Relaxed point defects in Al9AsO16 (P21)

Each is one defect in a periodic cell, named by the atoms that it adds and removes. Nearby atoms may have rearranged, and its site needn't be the most stable one. Unless it was free, the lattice is the bulk crystal's, which may come from another functional.

One O vacancy (Al36As4O63), relaxed in r2SCAN:
103
Lattice="0 9.5477 0 -8.2759 -4.7739 0.0005 -8.2767 -14.3216 13.1927" pbc="T T T"
O -6.208 -3.313 0.001
O -2.073 -0.929 0.008
O -7.465 -0.734 0.013
O -4.941 -0.721 0.01
O -6.21 1.463 0.001
O -3.331 1.659 0.003
O -2.071 3.845 0.008
O -7.467 4.042 0.005
O -4.941 4.05 0.005
O -0.806 6.431 0.004
Al -7.586 -2.396 0.846
Al -7.585 2.379 0.846
Al -3.45 0.009 0.856
Al -3.45 4.783 0.858
Al -6.206 -0.011 1.353
Al -2.062 2.402 1.364
Al -6.208 4.758 1.368
Al -2.07 7.179 1.364
O -2.173 5.513 2.15
O -8.839 -6.394 2.17
O -4.722 -4.035 2.159
O -7.603 -3.867 2.161
O -6.289 -1.676 2.207
O -8.834 -1.621 2.177
O -3.479 -1.457 2.176
O -4.73 0.745 2.18
O -2.165 0.735 2.152
O -7.596 0.901 2.18
O -6.293 3.085 2.192
O -3.468 3.316 2.168
Al -4.8 -2.435 3.133
Al -4.785 2.384 3.132
Al -8.986 -4.748 3.204
Al -9.015 0.035 3.169
Al -7.599 -2.433 3.427
Al -7.616 2.386 3.427
Al -3.407 0.033 3.451
Al -3.436 4.796 3.474
O -8.928 -8.013 4.292
O -7.574 -5.552 4.33
O -4.861 -5.605 4.318
O -10.298 -5.515 4.291
O -8.932 -3.232 4.301
O -6.172 -3.196 4.314
O -3.532 -3.149 4.286
O -4.837 -0.832 4.35
O -10.296 -0.738 4.284
O -3.535 1.623 4.283
O -7.591 -0.796 4.361
O -6.182 1.597 4.352
Al -10.343 -7.162 4.884
Al -10.35 -2.382 4.884
As -6.202 -0.002 4.93
As -6.2 -4.773 5.14
O -10.359 -7.159 6.648
O -10.37 -2.367 6.649
O -6.191 0.004 6.568
As -10.351 -11.933 8.278
Al -6.206 -9.545 8.316
As -10.35 -7.163 8.278
Al -6.205 -4.775 8.512
O -11.71 -12.772 8.871
O -7.62 -10.397 8.928
O -12.997 -10.327 8.891
O -10.372 -10.337 8.879
O -11.713 -7.999 8.87
O -8.961 -7.957 8.861
O -6.26 -7.896 8.929
O -10.375 -5.567 8.874
O -7.647 -5.628 8.876
O -13.015 -5.527 8.94
O -8.962 -3.183 8.854
O -6.247 -3.103 8.88
Al -13.137 -11.922 9.776
Al -8.931 -9.576 9.819
Al -13.13 -7.114 9.775
Al -8.95 -4.798 9.817
Al -11.754 -9.574 10.123
Al -7.547 -7.146 10.061
Al -11.774 -4.802 10.122
Al -7.55 -2.338 10.06
O -10.262 -13.614 11.001
O -13.085 -13.387 11.042
O -14.384 -11.177 11.036
O -11.825 -11.198 11.028
O -8.958 -11.037 11.036
O -10.26 -8.838 11.001
O -7.714 -8.782 11.041
O -13.094 -8.626 11.01
O -11.821 -6.427 11.037
O -8.951 -6.261 11.026
O -7.699 -4.009 11.007
O -14.38 -15.973 11.057
Al -14.487 -14.306 11.888
Al -10.345 -11.947 11.896
Al -14.486 -9.531 11.901
Al -10.343 -7.175 11.896
Al -13.101 -11.927 12.393
Al -8.964 -9.556 12.41
Al -13.103 -7.15 12.392
Al -8.967 -4.784 12.409
O -9.08 -12.666 13.19
O -11.611 -7.891 13.19
